Relaxed structures: C2/m TiO(201) on P63/mmc Cd(0001)

2 cells of TiO(201) on 9 of Cd(0001), with [010] along [5-4-10]; the film is strained by +4.1% and −4.8% in the plane and +0.7% along its normal. The learned potential PET-MAD placed the film on the substrate, for up to three pairs of terminations. DFT then relaxed up to 6 Å on each side of the interface, with the rest of the substrate held and the rest of the film rigid, and the same atoms of each slab alone.

The interface (45 Cd, 40 O and 40 Ti atoms), relaxed in r2SCAN+rVV10:
125
Lattice="-1.4905 7.7446 0 -8.9427 0 0 0 0 38.4" pbc="T T F"
Cd -7.457 0.86 6.9
Cd -4.476 0.86 6.9
Cd -1.495 0.86 6.9
Cd -8.947 3.441 6.9
Cd -5.966 3.441 6.9
Cd -2.986 3.441 6.9
Cd -7.457 6.023 6.9
Cd -4.476 6.023 6.9
Cd -1.495 6.023 6.9
Cd -8.946 1.722 9.713
Cd -5.965 1.722 9.713
Cd -2.984 1.722 9.713
Cd -7.455 4.304 9.713
Cd -4.474 4.304 9.713
Cd -1.493 4.304 9.713
Cd -8.946 6.885 9.713
Cd -5.965 6.885 9.713
Cd -2.984 6.885 9.713
Cd -7.452 0.861 12.435
Cd -4.471 0.861 12.435
Cd -1.49 0.861 12.435
Cd -8.943 3.442 12.435
Cd -5.962 3.442 12.435
Cd -2.981 3.442 12.435
Cd -7.452 6.024 12.435
Cd -4.471 6.024 12.435
Cd -1.49 6.024 12.435
Cd -6.065 1.697 15.032
Cd -5.999 6.897 14.979
Cd -2.848 6.941 15.008
Cd -7.522 4.264 15.064
Cd -4.428 4.26 15.053
Cd -2.837 1.677 15.184
Cd -1.421 4.307 15.299
Cd -9.003 6.929 15.591
Cd -8.887 1.78 16.08
Cd -4.389 6.044 17.384
Cd -4.604 0.801 17.629
Cd -6 3.335 17.652
Cd -2.822 3.297 17.743
Cd -7.417 5.866 17.795
Cd -1.484 0.775 18.47
Cd -7.549 0.467 18.607
Cd -1.73 5.787 18.683
Cd -8.78 3.491 18.886
Ti -4.16 2.809 20.249
O -4.416 4.759 20.245
Ti -4.79 6.684 20.172
O -3.642 0.897 20.285
O -6.778 6.275 20.57
O -6.026 2.389 20.684
Ti -6.388 4.333 20.738
Ti -5.577 0.461 20.785
Ti -8.717 5.855 21.112
Ti -7.909 1.912 21.222
Ti -1.19 3.454 21.412
Ti -1.997 7.3 21.367
O -0.991 1.477 21.717
O -1.766 5.34 21.76
O -3.275 2.992 22.096
O -4.022 6.864 22.107
Ti -3.859 4.891 22.213
Ti -3.098 1.016 22.259
O -5.074 0.548 22.69
O -5.837 4.456 22.653
Ti -7.84 3.973 23.048
Ti -7.096 0.082 23.081
O -8.338 5.877 23.21
O -7.574 2.007 23.262
O -0.948 3.503 23.554
O -1.702 7.369 23.562
Ti -0.647 1.544 23.841
Ti -1.394 5.421 23.847
Ti -2.933 3.066 24.176
Ti -3.68 6.928 24.176
Ti -4.454 0.712 24.543
Ti -5.21 4.583 24.524
O -4.952 2.625 24.791
O -5.696 6.491 24.798
O -6.487 0.254 25.172
O -7.235 4.126 25.162
Ti -7.022 2.159 25.341
Ti -7.772 6.027 25.328
O -9.007 1.697 25.725
O -9.752 5.569 25.725
Ti -2.066 1.226 26.128
Ti -2.811 5.098 26.128
O -2.531 3.141 26.291
O -3.276 7.013 26.291
O -4.112 0.785 26.67
O -4.857 4.657 26.67
Ti -4.549 2.706 26.846
Ti -5.294 6.578 26.846
Ti -6.113 0.345 27.235
Ti -6.859 4.218 27.235
Ti -8.428 1.839 27.642
Ti -9.173 5.711 27.642
O -8.842 3.765 27.81
O -9.588 7.638 27.81
O -1.509 1.37 28.173
O -2.255 5.243 28.173
Ti -1.933 3.298 28.308
Ti -2.678 7.17 28.308
O -3.942 2.838 28.756
O -4.687 6.711 28.756
O -5.655 0.441 29.273
Ti -5.924 2.396 29.256
O -6.401 4.314 29.273
Ti -6.67 6.269 29.256
O -8.015 1.926 29.764
O -8.761 5.798 29.764
Ti -8.47 3.843 29.983
Ti -9.215 7.715 29.983
Ti -1.081 1.464 30.2
Ti -1.826 5.336 30.2
Ti -3.32 2.974 30.558
Ti -4.065 6.847 30.558
O -2.892 1.042 31.019
O -3.637 4.915 31.019
Ti -5.168 0.563 31.184
Ti -5.913 4.435 31.184
O -5.204 2.56 31.268
O -5.949 6.433 31.268
O -6.835 0.197 31.664
O -7.58 4.069 31.664

The strained slab of C2/m TiO(201) alone (40 O and 40 Ti atoms), relaxed in r2SCAN+rVV10:
80
Lattice="-1.4905 7.7446 0 -8.9427 0 0 0 0 25.6" pbc="T T F"
O -3.64 0.87 7.045
O -4.386 4.742 7.045
O -6.05 2.337 7.304
Ti -4.073 2.802 7.269
O -6.795 6.21 7.304
Ti -4.818 6.675 7.269
Ti -5.594 0.408 7.785
Ti -6.339 4.281 7.785
Ti -7.846 1.932 8.2
Ti -8.591 5.804 8.2
O -0.906 1.477 8.404
O -1.652 5.349 8.404
Ti -1.308 3.41 8.658
Ti -2.053 7.282 8.658
Ti -2.916 1.023 9.022
Ti -3.661 4.895 9.022
O -3.429 2.929 9.115
O -4.174 6.801 9.115
O -4.975 0.573 9.596
O -5.72 4.445 9.596
Ti -6.963 0.096 10.022
Ti -7.709 3.968 10.022
O -7.524 1.994 10.224
O -8.269 5.866 10.224
Ti -0.601 1.54 10.691
O -0.807 3.512 10.655
Ti -1.346 5.412 10.691
O -1.552 7.385 10.655
Ti -2.858 3.05 11.085
Ti -3.603 6.923 11.085
Ti -4.369 0.705 11.456
Ti -5.114 4.577 11.456
O -4.879 2.611 11.731
O -5.624 6.483 11.731
O -6.37 0.256 12.112
O -7.115 4.129 12.112
Ti -6.986 2.142 12.297
Ti -7.731 6.014 12.297
O -8.935 1.687 12.652
O -9.68 5.559 12.652
Ti -1.994 1.216 13.055
Ti -2.739 5.088 13.055
O -2.459 3.131 13.218
O -3.204 7.003 13.218
O -4.04 0.775 13.596
O -4.785 4.647 13.596
Ti -4.477 2.696 13.773
Ti -5.222 6.568 13.773
Ti -6.041 0.335 14.162
Ti -6.787 4.208 14.162
Ti -8.356 1.829 14.569
Ti -9.101 5.701 14.569
O -8.77 3.755 14.737
O -9.515 7.628 14.737
O -1.437 1.36 15.1
O -2.183 5.233 15.1
Ti -1.861 3.288 15.235
Ti -2.606 7.16 15.235
O -3.87 2.829 15.683
O -4.615 6.701 15.683
O -5.583 0.431 16.2
Ti -5.852 2.387 16.183
O -6.329 4.304 16.2
Ti -6.598 6.259 16.183
O -7.943 1.916 16.691
O -8.688 5.788 16.691
Ti -8.398 3.833 16.91
Ti -9.143 7.705 16.91
Ti -1.009 1.454 17.127
Ti -1.754 5.326 17.127
Ti -3.248 2.965 17.485
Ti -3.993 6.837 17.485
O -2.82 1.032 17.946
O -3.565 4.905 17.946
Ti -5.096 0.553 18.111
Ti -5.841 4.425 18.111
O -5.132 2.55 18.195
O -5.877 6.423 18.195
O -6.763 0.187 18.591
O -7.508 4.059 18.591

The interface (45 Cd, 40 O and 40 Ti atoms), relaxed in r2SCAN+rVV10:
125
Lattice="-1.4905 7.7446 0 -8.9427 0 0 0 0 38.4" pbc="T T F"
Cd -7.457 0.86 6.793
Cd -4.476 0.86 6.793
Cd -1.495 0.86 6.793
Cd -8.947 3.441 6.793
Cd -5.966 3.441 6.793
Cd -2.986 3.441 6.793
Cd -7.457 6.023 6.793
Cd -4.476 6.023 6.793
Cd -1.495 6.023 6.793
Cd -8.946 1.722 9.605
Cd -5.965 1.722 9.605
Cd -2.984 1.722 9.605
Cd -7.455 4.304 9.605
Cd -4.474 4.304 9.605
Cd -1.493 4.304 9.605
Cd -8.946 6.885 9.605
Cd -5.965 6.885 9.605
Cd -2.984 6.885 9.605
Cd -7.452 0.861 12.328
Cd -4.471 0.861 12.328
Cd -1.49 0.861 12.328
Cd -8.943 3.442 12.328
Cd -5.962 3.442 12.328
Cd -2.981 3.442 12.328
Cd -7.452 6.024 12.328
Cd -4.471 6.024 12.328
Cd -1.49 6.024 12.328
Cd -9.032 6.88 14.918
Cd -5.82 6.906 14.921
Cd -9.074 1.679 14.983
Cd -5.877 1.697 15.022
Cd -7.45 4.253 14.985
Cd -1.567 4.294 15.061
Cd -4.451 4.294 15.245
Cd -3.003 1.712 15.646
Cd -3.014 6.818 15.757
Cd -7.444 6.086 17.305
Cd -7.423 0.877 17.49
Cd -9.014 3.456 17.642
Cd -5.943 3.442 17.81
Cd -1.457 0.869 18.166
Cd -3.063 3.591 18.252
Cd -1.461 6.033 18.354
Cd -4.809 6.079 18.58
Cd -4.475 1.011 18.716
O -7.032 0.632 20.064
Ti -7.457 2.605 20.25
O -7.712 4.621 20.15
Ti -7.788 6.541 20.233
Ti -8.786 0.112 20.705
Ti -9.571 4.338 20.662
Ti -2.039 1.811 20.878
Ti -2.953 5.653 20.926
O -2.579 3.713 21.22
O -3.323 7.584 21.267
O -4.035 1.385 21.631
Ti -4.661 3.244 21.614
Ti -5.358 7.151 21.606
O -4.849 5.214 21.66
O -6.648 2.77 22.051
O -7.335 6.698 22.117
Ti -8.659 2.331 22.503
Ti -9.407 6.193 22.587
O -8.41 0.359 22.734
O -9.154 4.242 22.719
O -1.741 1.878 23
O -2.522 5.737 23.069
Ti -2.235 3.782 23.316
Ti -2.984 7.656 23.327
Ti -3.736 1.458 23.672
Ti -4.5 5.289 23.678
Ti -6.032 2.937 23.942
Ti -6.746 6.825 23.973
O -5.742 0.989 24.287
O -6.495 4.856 24.283
O -8.039 2.489 24.626
O -8.772 6.367 24.648
Ti -7.839 0.523 24.8
Ti -8.576 4.39 24.802
O -0.884 0.069 25.198
O -1.626 3.939 25.192
Ti -3.622 3.479 25.595
Ti -4.367 7.351 25.595
O -3.342 1.522 25.759
O -4.087 5.394 25.759
O -5.673 3.01 26.112
O -6.418 6.882 26.112
Ti -5.36 1.045 26.385
Ti -6.105 4.917 26.385
Ti -7.681 2.578 26.706
Ti -8.426 6.45 26.706
Ti -0.304 0.207 27.096
Ti -1.049 4.08 27.096
O -0.758 2.126 27.241
O -1.503 5.999 27.241
O -3.063 3.62 27.703
O -3.808 7.492 27.703
Ti -2.773 1.668 27.795
Ti -3.518 5.54 27.795
O -4.761 1.203 28.252
O -5.506 5.075 28.252
Ti -6.775 0.753 28.712
O -7.186 2.682 28.727
Ti -7.52 4.625 28.712
O -7.931 6.554 28.727
O -8.835 0.297 29.182
O -9.58 4.169 29.182
Ti -9.211 2.232 29.322
Ti -9.956 6.104 29.322
Ti -2.632 3.717 29.917
Ti -3.377 7.589 29.917
Ti -4.252 1.321 30.091
Ti -4.997 5.193 30.091
O -4.633 3.25 30.456
O -5.378 7.122 30.456
Ti -6.656 2.815 30.621
Ti -7.402 6.688 30.621
O -6.162 0.899 30.763
O -6.907 4.771 30.763
O -8.468 2.399 31.232
O -9.214 6.272 31.232
Ti -1.263 2.018 31.706
Ti -2.008 5.89 31.706
O -1.31 0.003 31.817
O -2.055 3.875 31.817

The strained slab of C2/m TiO(201) alone (40 O and 40 Ti atoms), relaxed in r2SCAN+rVV10:
80
Lattice="-1.4905 7.7446 0 -8.9427 0 0 0 0 25.6" pbc="T T F"
O -7.061 0.648 6.874
O -7.807 4.521 6.874
Ti -7.107 2.656 7.269
Ti -7.852 6.528 7.269
Ti -8.782 0.284 7.72
Ti -9.527 4.156 7.72
O -2.66 3.709 7.931
O -3.405 7.581 7.931
Ti -2.104 1.81 8.178
Ti -2.849 5.682 8.178
O -4.103 1.379 8.576
Ti -4.665 3.279 8.564
O -4.848 5.251 8.576
Ti -5.41 7.151 8.564
O -6.621 2.796 9.099
O -7.367 6.668 9.099
Ti -8.668 2.329 9.552
Ti -9.413 6.202 9.552
O -8.283 0.397 9.731
O -9.028 4.269 9.731
Ti -2.133 3.816 10.149
Ti -2.878 7.688 10.149
O -1.739 1.886 10.206
O -2.484 5.758 10.206
Ti -3.75 1.426 10.65
Ti -4.495 5.298 10.65
Ti -5.993 2.947 10.959
Ti -6.738 6.82 10.959
O -5.724 0.989 11.269
O -6.47 4.862 11.269
O -8.001 2.498 11.629
O -8.746 6.371 11.629
Ti -7.841 0.518 11.808
Ti -8.586 4.391 11.808
O -0.861 0.066 12.154
O -1.607 3.938 12.154
Ti -3.586 3.485 12.572
Ti -4.332 7.357 12.572
O -3.306 1.528 12.735
O -4.052 5.4 12.735
O -5.638 3.016 13.088
O -6.383 6.888 13.088
Ti -5.325 1.051 13.361
Ti -6.07 4.923 13.361
Ti -7.646 2.583 13.682
Ti -8.391 6.455 13.682
Ti -0.269 0.213 14.073
Ti -1.014 4.085 14.073
O -0.723 2.132 14.217
O -1.468 6.004 14.217
O -3.028 3.626 14.679
O -3.773 7.498 14.679
Ti -2.738 1.674 14.772
Ti -3.483 5.546 14.772
O -4.726 1.209 15.229
O -5.471 5.081 15.229
Ti -6.74 0.758 15.688
O -7.15 2.687 15.703
Ti -7.485 4.631 15.688
O -7.896 6.56 15.703
O -8.8 0.302 16.158
O -9.545 4.175 16.158
Ti -9.176 2.237 16.298
Ti -9.921 6.109 16.298
Ti -2.597 3.723 16.893
Ti -3.342 7.595 16.893
Ti -4.216 1.326 17.067
Ti -4.962 5.199 17.067
O -4.598 3.256 17.433
O -5.343 7.128 17.433
Ti -6.621 2.821 17.598
Ti -7.366 6.693 17.598
O -6.126 0.904 17.739
O -6.872 4.777 17.739
O -8.433 2.405 18.209
O -9.178 6.277 18.209
Ti -1.228 2.023 18.683
Ti -1.973 5.895 18.683
O -1.274 0.009 18.794
O -2.019 3.881 18.794

The interface (45 Cd, 40 O and 40 Ti atoms), relaxed in r2SCAN+rVV10:
125
Lattice="-1.4905 7.7446 0 -8.9427 0 0 0 0 38.4" pbc="T T F"
Cd -7.457 0.86 6.58
Cd -4.476 0.86 6.58
Cd -1.495 0.86 6.58
Cd -8.947 3.441 6.58
Cd -5.966 3.441 6.58
Cd -2.986 3.441 6.58
Cd -7.457 6.023 6.58
Cd -4.476 6.023 6.58
Cd -1.495 6.023 6.58
Cd -8.946 1.722 9.393
Cd -5.965 1.722 9.393
Cd -2.984 1.722 9.393
Cd -7.455 4.304 9.393
Cd -4.474 4.304 9.393
Cd -1.493 4.304 9.393
Cd -8.946 6.885 9.393
Cd -5.965 6.885 9.393
Cd -2.984 6.885 9.393
Cd -7.452 0.861 12.115
Cd -4.471 0.861 12.115
Cd -1.49 0.861 12.115
Cd -8.943 3.442 12.115
Cd -5.962 3.442 12.115
Cd -2.981 3.442 12.115
Cd -7.452 6.024 12.115
Cd -4.471 6.024 12.115
Cd -1.49 6.024 12.115
Cd -2.928 1.682 14.746
Cd -4.484 4.284 14.693
Cd -6.02 6.889 14.737
Cd -2.899 6.909 14.697
Cd -5.981 1.733 14.873
Cd -1.404 4.319 14.894
Cd -7.458 4.297 15.05
Cd -8.921 6.9 15.046
Cd -8.888 1.737 15.198
Cd -3.032 3.408 17.2
Cd -4.576 5.992 17.155
Cd -4.57 0.815 17.52
Cd -1.504 0.831 17.604
Cd -1.526 6.014 17.679
Cd -6.024 3.415 17.753
Cd -7.526 5.951 17.799
Cd -7.491 0.851 18.074
Cd -9.068 3.423 18.377
Ti -3.744 6.433 19.924
O -2.24 0.675 19.996
Ti -2.868 2.614 19.992
O -3.013 4.623 20.029
O -4.668 2.197 20.495
O -5.476 6.048 20.522
Ti -6.49 1.781 20.993
O -7.007 3.684 21.038
Ti -7.295 5.633 21.04
O -7.741 7.567 21.036
O -8.583 1.316 21.415
O -9.34 5.221 21.402
Ti -8.98 3.252 21.55
Ti -9.671 7.146 21.625
Ti -1.603 0.8 21.873
Ti -2.376 4.795 21.89
Ti -3.979 2.347 22.345
Ti -4.779 6.207 22.377
O -3.624 0.402 22.608
O -4.376 4.28 22.615
O -6.004 1.901 22.991
O -6.791 5.764 23.01
Ti -6.489 3.813 23.058
Ti -7.217 7.696 23.062
O -8.46 3.367 23.485
O -9.199 7.248 23.515
Ti -1.482 2.911 23.917
Ti -2.26 6.779 23.924
O -1.265 0.946 24.047
O -2.01 4.815 24.056
O -3.55 2.442 24.435
O -4.301 6.313 24.456
Ti -3.285 0.485 24.724
Ti -4.031 4.351 24.725
Ti -5.572 1.998 25.027
Ti -6.313 5.868 25.029
Ti -7.882 3.509 25.385
Ti -8.615 7.386 25.395
O -7.581 1.559 25.651
O -8.326 5.431 25.651
O -0.963 3.054 26.005
O -1.708 6.926 26.005
Ti -0.691 1.095 26.166
Ti -1.436 4.968 26.166
O -2.67 0.63 26.572
O -3.416 4.503 26.572
Ti -4.669 0.173 26.977
Ti -5.415 4.045 26.977
O -5.16 2.085 27.092
O -5.905 5.958 27.092
O -7.464 3.589 27.505
O -8.209 7.462 27.505
Ti -7.165 1.637 27.722
Ti -7.91 5.509 27.722
Ti -9.446 3.149 28.125
Ti -10.191 7.021 28.125
Ti -2.105 0.768 28.545
O -2.56 2.688 28.487
Ti -2.85 4.641 28.545
O -3.306 6.56 28.487
O -4.148 0.314 28.992
O -4.893 4.187 28.992
Ti -4.558 2.244 29.138
Ti -5.303 6.116 29.138
O -6.557 1.781 29.648
O -7.302 5.653 29.648
Ti -8.569 1.297 30.055
Ti -9.315 5.169 30.055
O -8.982 3.228 30.24
O -9.728 7.1 30.24
Ti -2.062 2.796 30.443
Ti -2.808 6.668 30.443
O -1.599 0.88 30.768
O -2.344 4.752 30.768
Ti -3.619 0.442 30.973
Ti -4.364 4.314 30.973
Ti -5.865 1.976 31.418
Ti -6.611 5.848 31.418
O -5.278 0.087 31.932
O -6.023 3.96 31.932

The strained slab of C2/m TiO(201) alone (40 O and 40 Ti atoms), relaxed in r2SCAN+rVV10:
80
Lattice="-1.4905 7.7446 0 -8.9427 0 0 0 0 25.6" pbc="T T F"
O -2.226 0.681 6.754
O -2.971 4.553 6.754
Ti -2.951 2.554 6.868
Ti -3.696 6.426 6.868
O -4.728 2.159 7.33
O -5.473 6.031 7.33
O -7.034 3.675 7.871
O -7.779 7.548 7.871
Ti -6.532 1.764 7.986
Ti -7.277 5.636 7.986
O -8.566 1.315 8.133
O -9.311 5.188 8.133
Ti -8.954 3.237 8.52
Ti -9.699 7.109 8.52
Ti -1.604 0.847 8.697
Ti -2.349 4.719 8.697
Ti -3.972 2.335 9.181
Ti -4.717 6.208 9.181
O -3.616 0.395 9.462
O -4.362 4.268 9.462
O -5.981 1.894 9.883
Ti -6.463 3.809 9.919
O -6.726 5.766 9.883
Ti -7.209 7.682 9.919
O -8.443 3.358 10.379
O -9.189 7.23 10.379
Ti -1.499 2.893 10.762
Ti -2.244 6.765 10.762
O -1.247 0.933 10.906
O -1.992 4.805 10.906
O -3.537 2.434 11.287
O -4.282 6.306 11.287
Ti -3.24 0.48 11.569
Ti -3.985 4.353 11.569
Ti -5.536 1.989 11.895
Ti -6.281 5.861 11.895
Ti -7.838 3.505 12.264
Ti -8.584 7.377 12.264
O -7.546 1.551 12.505
O -8.291 5.424 12.505
O -0.927 3.046 12.86
O -1.672 6.919 12.86
Ti -0.656 1.088 13.021
Ti -1.401 4.96 13.021
O -2.635 0.623 13.426
O -3.38 4.495 13.426
Ti -4.634 0.165 13.831
Ti -5.379 4.038 13.831
O -5.125 2.078 13.946
O -5.87 5.95 13.946
O -7.429 3.582 14.359
O -8.174 7.454 14.359
Ti -7.129 1.629 14.577
Ti -7.875 5.501 14.577
Ti -9.41 3.141 14.979
Ti -10.156 7.013 14.979
O -2.525 2.68 15.341
O -3.27 6.553 15.341
Ti -2.07 0.761 15.399
Ti -2.815 4.633 15.399
O -4.113 0.307 15.846
O -4.858 4.179 15.846
Ti -4.523 2.236 15.992
Ti -5.268 6.109 15.992
O -6.522 1.773 16.502
O -7.267 5.646 16.502
Ti -8.534 1.29 16.91
Ti -9.279 5.162 16.91
O -8.947 3.22 17.095
O -9.692 7.093 17.095
Ti -2.027 2.789 17.298
Ti -2.772 6.661 17.298
O -1.563 0.872 17.623
O -2.309 4.745 17.623
Ti -3.584 0.434 17.827
Ti -4.329 4.306 17.827
Ti -5.83 1.969 18.272
Ti -6.575 5.841 18.272
O -5.243 0.08 18.787
O -5.988 3.952 18.787
